Relaxed surfaces of BaCuO4 (P-1)

Miller indices refer to the conventional cell with roughly a = 4.8 Å, b = 6.1 Å, c = 6.4 Å, alpha = 77.0°, beta = 89.6°, gamma = 87.9°. A slab's termination, or an adsorbate's site, needn't be the most stable one. Unless it was free, the lattice is the bulk crystal's, which may come from another functional.

A (011) slab (6 Ba, 6 Cu and 24 O atoms), relaxed in r2SCAN+U:
36
Lattice="4.6502 0 0 0.1345 7.6102 0 0 0 29.0082" pbc="T T F"
O 2.961 0.616 7.699
O 2.157 1.617 7.669
Ba 3.931 3.923 8.043
O 4.731 6.377 8.449
O 1.627 4.327 9.004
Cu 4.217 0.414 9.135
Cu 1.394 5.985 9.644
O 3.939 2.05 9.812
O 0.963 7.589 10.417
O 3.749 4.952 10.751
O 2.797 5.824 10.929
Ba 1.631 2.478 10.951
O 3.29 3.601 13.028
Ba 4.505 6.876 12.975
O 2.342 4.471 13.206
O 0.509 1.851 13.473
O 2.199 7.408 14.013
Cu 4.707 3.434 14.3
Cu 1.799 1.415 14.705
O 4.442 5.05 14.992
O 1.347 2.998 15.532
O 4.163 0.378 15.799
O 3.216 1.248 15.977
Ba 2.135 5.582 16.03
Ba 0.225 2.37 18.054
O 3.844 6.633 18.076
O 2.892 7.505 18.254
O 1.028 4.868 18.589
O 2.568 2.797 19.193
Cu 0.597 6.473 19.361
Cu 2.29 4.433 19.87
O 0.23 0.52 20.001
O 1.911 6.081 20.556
Ba 2.576 0.924 20.962
O 4.351 3.231 21.336
O 3.546 4.23 21.307
